Relaxed point defects in Si39C41 (I-4m2)

Each is one defect in a periodic cell, named by the atoms that it adds and removes. Nearby atoms may have rearranged, and its site needn't be the most stable one. Unless it was free, the lattice is the bulk crystal's, which may come from another functional.

One Si vacancy (C369Si350, net moment 2 μB), relaxed in r2SCAN:
719
Lattice="9.261 0 0 0 9.261 0 -13.8915 -13.8915 87.3906" pbc="T T T"
Si 3.087 3.087 -0.007
Si 6.174 3.087 -0.007
Si 9.261 3.087 -0.007
Si 3.087 6.174 -0.007
Si 6.174 6.174 -0.007
Si 9.261 6.174 -0.007
Si 3.087 9.261 -0.007
Si 6.174 9.261 -0.007
Si 9.261 9.261 -0.007
C 0 1.543 1.08
C 3.087 1.543 1.08
C 6.174 1.543 1.08
C 0 4.63 1.08
C 3.087 4.63 1.08
C 6.174 4.63 1.08
C 0 7.718 1.08
C 3.087 7.718 1.08
C 6.174 7.718 1.08
Si 1.543 1.543 2.168
Si 4.63 1.543 2.168
Si 7.718 1.543 2.168
Si 1.543 4.63 2.168
Si 4.63 4.63 2.168
Si 7.718 4.63 2.168
Si 1.543 7.718 2.168
Si 4.63 7.718 2.168
Si 7.718 7.718 2.168
C 1.543 0 3.254
C 4.63 0 3.254
C 7.718 0 3.254
C 1.543 3.087 3.254
C 4.63 3.087 3.254
C 7.718 3.087 3.254
C 1.543 6.174 3.254
C 4.63 6.174 3.254
C 7.718 6.174 3.254
Si 0 0 4.342
Si 3.087 0 4.342
Si 6.174 0 4.342
Si 0 3.087 4.342
Si 3.087 3.087 4.342
Si 6.174 3.087 4.342
Si 0 6.174 4.342
Si 3.087 6.174 4.342
Si 6.174 6.174 4.342
C 0 1.544 5.429
C 3.087 1.544 5.429
C 6.174 1.544 5.429
C 0 4.63 5.428
C 3.087 4.63 5.428
C 6.174 4.63 5.428
C 0 7.717 5.429
C 3.087 7.717 5.429
C 6.174 7.717 5.429
Si 1.544 1.544 6.517
Si 4.63 1.544 6.517
Si 7.717 1.544 6.517
Si 1.544 4.63 6.517
Si 4.63 4.63 6.516
Si 7.717 4.63 6.517
Si 1.544 7.717 6.517
Si 4.63 7.717 6.517
Si 7.717 7.717 6.517
C 1.544 0 7.603
C 4.63 0 7.603
C 7.717 0 7.603
C 1.544 3.087 7.603
C 4.63 3.087 7.603
C 7.717 3.087 7.603
C 1.544 6.174 7.603
C 4.63 6.174 7.603
C 7.717 6.174 7.603
Si 0 0 8.691
Si 3.087 0 8.691
Si 6.174 0 8.691
Si 0 3.087 8.691
Si 3.087 3.087 8.691
Si 6.174 3.087 8.691
Si 0 6.174 8.691
Si 3.087 6.174 8.691
Si 6.174 6.174 8.691
C 0 -1.544 9.777
C 3.087 -1.544 9.777
C 6.174 -1.544 9.777
C 0 1.544 9.777
C 3.087 1.544 9.777
C 6.174 1.544 9.777
C 0 4.63 9.778
C 3.087 4.63 9.778
C 6.174 4.63 9.778
Si -1.544 -1.544 10.865
Si 1.544 -1.544 10.865
Si 4.63 -1.544 10.866
Si -1.544 1.544 10.865
Si 1.544 1.544 10.865
Si 4.63 1.544 10.866
Si -1.544 4.63 10.866
Si 1.544 4.63 10.866
Si 4.63 4.63 10.867
C -1.544 0 11.949
C 1.544 0 11.949
C 4.63 0 11.952
C -1.544 3.087 11.953
C 1.544 3.087 11.953
C 4.63 3.087 11.954
C -1.544 6.174 11.953
C 1.544 6.174 11.953
C 4.63 6.174 11.954
Si 0 0 13.034
Si 3.086 0 13.039
Si 6.175 0 13.039
Si 0 3.087 13.041
Si 3.086 3.088 13.042
Si 6.175 3.088 13.042
Si 0 6.174 13.041
Si 3.086 6.173 13.042
Si 6.175 6.173 13.042
C 0 -1.539 14.121
C 3.086 -1.542 14.127
C 6.175 -1.542 14.127
C 0 1.539 14.121
C 3.086 1.542 14.127
C 6.175 1.542 14.127
C 0 4.63 14.128
C 3.086 4.63 14.13
C 6.175 4.63 14.13
Si -1.54 -1.544 15.212
Si 1.54 -1.544 15.212
Si 4.63 -1.546 15.212
Si -1.54 1.544 15.212
Si 1.54 1.544 15.212
Si 4.63 1.546 15.212
Si -1.542 4.63 15.22
Si 1.542 4.63 15.22
Si 4.63 4.63 15.218
C -1.541 0 16.305
C 1.541 0 16.305
C 4.63 0 16.301
C -1.539 3.078 16.299
C 1.539 3.078 16.299
C 4.63 3.083 16.299
C -1.539 6.183 16.299
C 1.539 6.183 16.299
C 4.63 6.178 16.299
Si 0 0 17.395
Si 3.085 0 17.38
Si 6.176 0 17.38
Si 0 3.095 17.396
Si 3.096 3.103 17.393
Si 6.165 3.103 17.393
Si 0 6.166 17.396
Si 3.096 6.158 17.393
Si 6.165 6.158 17.393
C 2.974 4.63 18.393
C 6.287 4.63 18.393
C 0 -1.545 18.487
C 3.084 -1.543 18.474
C 6.177 -1.543 18.474
C 0 1.545 18.487
C 3.084 1.543 18.474
C 6.177 1.543 18.474
C 0 4.63 18.501
Si 4.63 -1.552 19.513
Si 4.63 1.552 19.513
Si -1.546 -1.548 19.579
Si 1.546 -1.548 19.579
Si -1.546 1.548 19.579
Si 1.546 1.548 19.579
Si -1.575 4.63 19.579
Si 1.575 4.63 19.579
C -1.558 -3.089 20.627
C 1.558 -3.089 20.627
C -1.549 0 20.623
C 1.549 0 20.623
C 4.63 0 20.631
C -1.558 3.089 20.627
C 1.558 3.089 20.627
C 4.63 -2.907 20.735
C 4.63 2.907 20.735
C -1.547 -3.085 21.984
C 1.547 -3.085 21.984
C 4.63 -3.102 21.999
C -1.546 0 21.98
C 1.546 0 21.98
C 4.63 0 21.969
C -1.547 3.085 21.984
C 1.547 3.085 21.984
C 4.63 3.102 21.999
Si -1.539 -1.543 23.018
Si 1.539 -1.543 23.018
Si -1.539 1.543 23.018
Si 1.539 1.543 23.018
Si -1.539 4.63 23.015
Si 1.539 4.63 23.015
Si 4.63 -1.525 23.066
Si 4.63 1.525 23.066
Si 4.63 4.63 23.076
C -3.084 -1.541 24.132
C 0 -1.542 24.128
C 3.084 -1.541 24.132
C -3.084 1.541 24.132
C 0 1.542 24.128
C 3.084 1.541 24.132
C -3.085 4.63 24.132
C 0 4.63 24.127
C 3.085 4.63 24.132
Si -3.085 -3.085 25.222
Si 0 -3.087 25.209
Si 3.085 -3.085 25.222
Si -3.083 0 25.224
Si 0 0 25.212
Si 3.083 0 25.224
Si -3.085 3.085 25.222
Si 0 3.087 25.209
Si 3.085 3.085 25.222
C -1.542 -3.087 26.303
C 1.542 -3.087 26.303
C 4.63 -3.086 26.305
C -1.541 0 26.306
C 1.541 0 26.306
C 4.63 0 26.306
C -1.542 3.087 26.303
C 1.542 3.087 26.303
C 4.63 3.086 26.305
Si -1.542 -1.544 27.392
Si 1.542 -1.544 27.392
Si 4.63 -1.543 27.394
Si -1.542 1.544 27.392
Si 1.542 1.544 27.392
Si 4.63 1.543 27.394
Si -1.543 4.63 27.391
Si 1.543 4.63 27.391
Si 4.63 4.63 27.393
C -3.086 -1.544 28.479
C 0 -1.544 28.479
C 3.086 -1.544 28.479
C -3.086 1.544 28.479
C 0 1.544 28.479
C 3.086 1.544 28.479
C -3.086 4.63 28.478
C 0 4.63 28.478
C 3.086 4.63 28.478
Si -3.087 -3.087 29.567
Si 0 -3.087 29.567
Si 3.087 -3.087 29.567
Si -3.087 0 29.567
Si 0 0 29.567
Si 3.087 0 29.567
Si -3.087 3.087 29.567
Si 0 3.087 29.567
Si 3.087 3.087 29.567
C -4.63 -3.087 30.653
C -1.543 -3.087 30.653
C 1.543 -3.087 30.653
C -4.63 0 30.653
C -1.543 0 30.653
C 1.543 0 30.653
C -4.63 3.087 30.653
C -1.543 3.087 30.653
C 1.543 3.087 30.653
Si -4.63 -4.63 31.741
Si -1.543 -4.63 31.742
Si 1.543 -4.63 31.742
Si -4.63 -1.544 31.741
Si -1.543 -1.544 31.741
Si 1.543 -1.544 31.741
Si -4.63 1.544 31.741
Si -1.543 1.544 31.741
Si 1.543 1.544 31.741
C -3.087 -4.63 32.828
C 0 -4.63 32.828
C 3.087 -4.63 32.828
C -3.087 -1.544 32.828
C 0 -1.544 32.828
C 3.087 -1.544 32.828
C -3.087 1.544 32.828
C 0 1.544 32.828
C 3.087 1.544 32.828
Si -3.087 -3.087 33.916
Si 0 -3.087 33.916
Si 3.087 -3.087 33.916
Si -3.087 0 33.916
Si 0 0 33.916
Si 3.087 0 33.916
Si -3.087 3.087 33.916
Si 0 3.087 33.916
Si 3.087 3.087 33.916
C -4.63 -3.087 35.002
C -1.544 -3.087 35.002
C 1.544 -3.087 35.002
C -4.63 0 35.002
C -1.544 0 35.002
C 1.544 0 35.002
C -4.63 3.087 35.002
C -1.544 3.087 35.002
C 1.544 3.087 35.002
Si -4.63 -4.63 36.09
Si -1.544 -4.63 36.09
Si 1.544 -4.63 36.09
Si -4.63 -1.543 36.09
Si -1.544 -1.543 36.09
Si 1.544 -1.543 36.09
Si -4.63 1.543 36.09
Si -1.544 1.543 36.09
Si 1.544 1.543 36.09
C -3.087 -4.63 37.177
C 0 -4.63 37.177
C 3.087 -4.63 37.177
C -3.087 -1.543 37.177
C 0 -1.543 37.177
C 3.087 -1.543 37.177
C -3.087 1.543 37.177
C 0 1.543 37.177
C 3.087 1.543 37.177
Si -3.087 -3.087 38.265
Si 0 -3.087 38.265
Si 3.087 -3.087 38.265
Si -3.087 0 38.265
Si 0 0 38.265
Si 3.087 0 38.265
Si -3.087 3.087 38.265
Si 0 3.087 38.265
Si 3.087 3.087 38.265
C -4.63 -6.174 39.351
C -1.543 -6.174 39.351
C 1.543 -6.174 39.351
C -4.63 -3.087 39.351
C -1.543 -3.087 39.351
C 1.543 -3.087 39.351
C -4.63 0 39.351
C -1.543 0 39.351
C 1.543 0 39.351
Si -4.63 -4.63 40.439
Si -1.543 -4.63 40.439
Si 1.543 -4.63 40.439
Si -4.63 -1.544 40.439
Si -1.543 -1.544 40.439
Si 1.543 -1.544 40.439
Si -4.63 1.544 40.439
Si -1.543 1.544 40.439
Si 1.543 1.544 40.439
C -6.174 -4.63 41.526
C -3.087 -4.63 41.526
C 0 -4.63 41.526
C -6.174 -1.544 41.526
C -3.087 -1.544 41.526
C 0 -1.544 41.526
C -6.174 1.544 41.526
C -3.087 1.544 41.526
C 0 1.544 41.526
Si -6.174 -6.174 42.614
Si -3.087 -6.174 42.614
Si 0 -6.174 42.614
Si -6.174 -3.087 42.614
Si -3.087 -3.087 42.614
Si 0 -3.087 42.614
Si -6.174 0 42.614
Si -3.087 0 42.614
Si 0 0 42.614
C -4.63 -6.174 43.7
C -1.543 -6.174 43.7
C 1.543 -6.174 43.7
C -4.63 -3.087 43.7
C -1.543 -3.087 43.7
C 1.543 -3.087 43.7
C -4.63 0 43.7
C -1.543 0 43.7
C 1.543 0 43.7
Si -4.63 -4.63 44.788
Si -1.543 -4.63 44.788
Si 1.543 -4.63 44.788
Si -4.63 -1.544 44.788
Si -1.543 -1.544 44.788
Si 1.543 -1.544 44.788
Si -4.63 1.544 44.788
Si -1.543 1.544 44.788
Si 1.543 1.544 44.788
C -6.174 -4.63 45.875
C -3.087 -4.63 45.875
C 0 -4.63 45.875
C -6.174 -1.544 45.875
C -3.087 -1.544 45.875
C 0 -1.544 45.875
C -6.174 1.544 45.875
C -3.087 1.544 45.875
C 0 1.544 45.875
Si -6.174 -6.174 46.963
Si -3.087 -6.174 46.963
Si 0 -6.174 46.963
Si -6.174 -3.087 46.963
Si -3.087 -3.087 46.963
Si 0 -3.087 46.963
Si -6.174 0 46.963
Si -3.087 0 46.963
Si 0 0 46.963
C -4.63 -6.174 48.049
C -1.543 -6.174 48.049
C 1.543 -6.174 48.049
C -4.63 -3.087 48.049
C -1.543 -3.087 48.049
C 1.543 -3.087 48.049
C -4.63 0 48.049
C -1.543 0 48.049
C 1.543 0 48.049
Si -7.717 -7.717 49.137
Si -4.63 -7.717 49.137
Si -1.543 -7.717 49.137
Si -7.717 -4.63 49.137
Si -4.63 -4.63 49.137
Si -1.543 -4.63 49.137
Si -7.717 -1.543 49.137
Si -4.63 -1.543 49.137
Si -1.543 -1.543 49.137
C -6.174 -7.717 50.224
C -3.087 -7.717 50.224
C 0 -7.717 50.224
C -6.174 -4.63 50.224
C -3.087 -4.63 50.224
C 0 -4.63 50.224
C -6.174 -1.543 50.224
C -3.087 -1.543 50.224
C 0 -1.543 50.224
Si -6.174 -6.174 51.312
Si -3.087 -6.174 51.312
Si 0 -6.174 51.312
Si -6.174 -3.087 51.312
Si -3.087 -3.087 51.312
Si 0 -3.087 51.312
Si -6.174 0 51.312
Si -3.087 0 51.312
Si 0 0 51.312
C -7.717 -6.174 52.398
C -4.63 -6.174 52.398
C -1.543 -6.174 52.398
C -7.717 -3.087 52.398
C -4.63 -3.087 52.398
C -1.543 -3.087 52.398
C -7.717 0 52.398
C -4.63 0 52.398
C -1.543 0 52.398
Si -7.717 -7.717 53.486
Si -4.63 -7.717 53.486
Si -1.543 -7.717 53.486
Si -7.717 -4.63 53.486
Si -4.63 -4.63 53.486
Si -1.543 -4.63 53.486
Si -7.717 -1.544 53.486
Si -4.63 -1.544 53.486
Si -1.543 -1.544 53.486
C -6.174 -7.717 54.573
C -3.087 -7.717 54.573
C 0 -7.717 54.573
C -6.174 -4.63 54.573
C -3.087 -4.63 54.573
C 0 -4.63 54.573
C -6.174 -1.544 54.573
C -3.087 -1.544 54.573
C 0 -1.544 54.573
Si -6.174 -6.174 55.661
Si -3.087 -6.174 55.661
Si 0 -6.174 55.661
Si -6.174 -3.087 55.661
Si -3.087 -3.087 55.661
Si 0 -3.087 55.661
Si -6.174 0 55.661
Si -3.087 0 55.661
Si 0 0 55.661
C -7.717 -6.174 56.747
C -4.63 -6.174 56.747
C -1.543 -6.174 56.747
C -7.717 -3.087 56.747
C -4.63 -3.087 56.747
C -1.543 -3.087 56.747
C -7.717 0 56.747
C -4.63 0 56.747
C -1.543 0 56.747
Si -7.717 -7.717 57.835
Si -4.63 -7.717 57.835
Si -1.543 -7.717 57.835
Si -7.717 -4.63 57.835
Si -4.63 -4.63 57.835
Si -1.543 -4.63 57.835
Si -7.717 -1.543 57.835
Si -4.63 -1.544 57.835
Si -1.543 -1.543 57.835
C -9.261 -7.717 58.922
C -6.174 -7.717 58.922
C -3.087 -7.717 58.922
C -9.261 -4.63 58.922
C -6.174 -4.63 58.922
C -3.087 -4.63 58.922
C -9.261 -1.543 58.922
C -6.174 -1.543 58.922
C -3.087 -1.543 58.922
Si -9.261 -9.261 60.01
Si -6.174 -9.261 60.01
Si -3.087 -9.261 60.01
Si -9.261 -6.174 60.01
Si -6.174 -6.174 60.01
Si -3.087 -6.174 60.01
Si -9.261 -3.087 60.01
Si -6.174 -3.087 60.01
Si -3.087 -3.087 60.01
C -7.717 -9.261 61.096
C -4.63 -9.261 61.096
C -1.544 -9.261 61.096
C -7.717 -6.174 61.096
C -4.63 -6.174 61.096
C -1.543 -6.174 61.096
C -7.717 -3.087 61.096
C -4.63 -3.087 61.096
C -1.543 -3.087 61.096
Si -7.717 -7.718 62.184
Si -4.63 -7.718 62.184
Si -1.543 -7.718 62.184
Si -7.717 -4.63 62.184
Si -4.63 -4.63 62.184
Si -1.543 -4.63 62.184
Si -7.717 -1.543 62.184
Si -4.63 -1.543 62.184
Si -1.543 -1.543 62.184
C -9.261 -7.718 63.269
C -6.174 -7.718 63.269
C -3.087 -7.718 63.269
C -9.261 -4.63 63.269
C -6.174 -4.63 63.269
C -3.087 -4.63 63.269
C -9.261 -1.543 63.269
C -6.174 -1.543 63.269
C -3.087 -1.543 63.269
Si -9.261 -9.261 64.368
Si -6.174 -9.261 64.368
Si -3.087 -9.261 64.368
Si -9.261 -6.174 64.368
Si -6.174 -6.174 64.368
Si -3.087 -6.174 64.368
Si -9.261 -3.087 64.368
Si -6.174 -3.087 64.368
Si -3.087 -3.087 64.368
C -7.717 -9.261 65.407
C -4.63 -9.261 65.407
C -1.543 -9.261 65.407
C -7.717 -6.174 65.407
C -4.63 -6.174 65.407
C -1.543 -6.174 65.407
C -7.717 -3.087 65.407
C -4.63 -3.087 65.407
C -1.543 -3.087 65.407
C -7.717 -9.261 66.764
C -4.63 -9.261 66.764
C -1.543 -9.261 66.764
C -7.717 -6.174 66.764
C -4.63 -6.174 66.764
C -1.543 -6.174 66.764
C -7.717 -3.087 66.764
C -4.63 -3.087 66.764
C -1.543 -3.087 66.764
Si -9.261 -9.261 67.804
Si -6.174 -9.261 67.804
Si -3.087 -9.261 67.804
Si -9.261 -6.174 67.804
Si -6.174 -6.174 67.804
Si -3.087 -6.174 67.804
Si -9.261 -3.087 67.804
Si -6.174 -3.087 67.804
Si -3.087 -3.087 67.804
C -9.261 -10.804 68.902
C -6.174 -10.804 68.902
C -3.087 -10.804 68.902
C -9.261 -7.717 68.902
C -6.174 -7.717 68.902
C -3.087 -7.717 68.902
C -9.261 -4.63 68.902
C -6.174 -4.63 68.902
C -3.087 -4.63 68.902
Si -10.804 -10.804 69.988
Si -7.717 -10.804 69.988
Si -4.63 -10.804 69.988
Si -10.804 -7.717 69.988
Si -7.717 -7.717 69.988
Si -4.63 -7.717 69.988
Si -10.804 -4.63 69.988
Si -7.717 -4.63 69.988
Si -4.63 -4.63 69.988
C -10.804 -9.261 71.074
C -7.717 -9.261 71.074
C -4.63 -9.261 71.074
C -10.804 -6.174 71.074
C -7.717 -6.174 71.074
C -4.63 -6.174 71.074
C -10.804 -3.087 71.074
C -7.717 -3.087 71.074
C -4.63 -3.087 71.074
Si -9.261 -9.261 72.162
Si -6.174 -9.261 72.162
Si -3.087 -9.261 72.162
Si -9.261 -6.174 72.162
Si -6.174 -6.174 72.162
Si -3.087 -6.174 72.162
Si -9.261 -3.087 72.162
Si -6.174 -3.087 72.162
Si -3.087 -3.087 72.162
C -9.261 -10.805 73.249
C -6.174 -10.805 73.249
C -3.087 -10.805 73.249
C -9.261 -7.717 73.249
C -6.174 -7.717 73.249
C -3.087 -7.717 73.249
C -9.261 -4.63 73.249
C -6.174 -4.63 73.249
C -3.087 -4.63 73.249
Si -10.804 -10.805 74.337
Si -7.717 -10.805 74.337
Si -4.63 -10.805 74.337
Si -10.804 -7.717 74.337
Si -7.717 -7.717 74.337
Si -4.63 -7.717 74.337
Si -10.804 -4.63 74.337
Si -7.717 -4.63 74.337
Si -4.63 -4.63 74.337
C -10.804 -9.261 75.423
C -7.717 -9.261 75.423
C -4.63 -9.261 75.423
C -10.804 -6.174 75.423
C -7.717 -6.174 75.423
C -4.63 -6.174 75.423
C -10.804 -3.087 75.423
C -7.717 -3.087 75.423
C -4.63 -3.087 75.423
Si -9.261 -9.261 76.511
Si -6.174 -9.261 76.511
Si -3.087 -9.261 76.511
Si -9.261 -6.174 76.511
Si -6.174 -6.174 76.511
Si -3.087 -6.174 76.511
Si -9.261 -3.087 76.511
Si -6.174 -3.087 76.511
Si -3.087 -3.087 76.511
C -9.261 -10.804 77.598
C -6.174 -10.804 77.598
C -3.087 -10.804 77.598
C -9.261 -7.717 77.598
C -6.174 -7.717 77.598
C -3.087 -7.717 77.598
C -9.261 -4.63 77.598
C -6.174 -4.63 77.598
C -3.087 -4.63 77.598
Si -10.804 -10.804 78.686
Si -7.717 -10.804 78.686
Si -4.63 -10.804 78.686
Si -10.804 -7.717 78.686
Si -7.717 -7.717 78.686
Si -4.63 -7.717 78.686
Si -10.804 -4.63 78.686
Si -7.717 -4.63 78.686
Si -4.63 -4.63 78.686
C -10.804 -12.348 79.772
C -7.717 -12.348 79.772
C -4.63 -12.348 79.772
C -10.804 -9.261 79.772
C -7.717 -9.261 79.772
C -4.63 -9.261 79.772
C -10.804 -6.174 79.772
C -7.717 -6.174 79.772
C -4.63 -6.174 79.772
Si -12.348 -12.348 80.86
Si -9.261 -12.348 80.86
Si -6.174 -12.348 80.86
Si -12.348 -9.261 80.86
Si -9.261 -9.261 80.86
Si -6.174 -9.261 80.86
Si -12.348 -6.174 80.86
Si -9.261 -6.174 80.86
Si -6.174 -6.174 80.86
C -12.348 -10.804 81.947
C -9.261 -10.804 81.947
C -6.174 -10.804 81.947
C -12.348 -7.718 81.947
C -9.261 -7.718 81.947
C -6.174 -7.718 81.947
C -12.348 -4.63 81.947
C -9.261 -4.63 81.947
C -6.174 -4.63 81.947
Si -10.804 -10.804 83.035
Si -7.717 -10.804 83.035
Si -4.63 -10.804 83.035
Si -10.804 -7.718 83.035
Si -7.717 -7.718 83.035
Si -4.63 -7.718 83.035
Si -10.804 -4.63 83.035
Si -7.717 -4.63 83.035
Si -4.63 -4.63 83.035
C -10.804 -12.348 84.121
C -7.718 -12.348 84.121
C -4.63 -12.348 84.121
C -10.804 -9.261 84.121
C -7.717 -9.261 84.121
C -4.63 -9.261 84.121
C -10.804 -6.174 84.121
C -7.718 -6.174 84.121
C -4.63 -6.174 84.121
Si -12.348 -12.348 85.209
Si -9.261 -12.348 85.209
Si -6.174 -12.348 85.209
Si -12.348 -9.261 85.209
Si -9.261 -9.261 85.209
Si -6.174 -9.261 85.209
Si -12.348 -6.174 85.209
Si -9.261 -6.174 85.209
Si -6.174 -6.174 85.209
C -12.348 -10.804 86.296
C -9.261 -10.804 86.296
C -6.174 -10.804 86.296
C -12.348 -7.717 86.296
C -9.261 -7.717 86.296
C -6.174 -7.717 86.296
C -12.348 -4.63 86.296
C -9.261 -4.63 86.296
C -6.174 -4.63 86.296
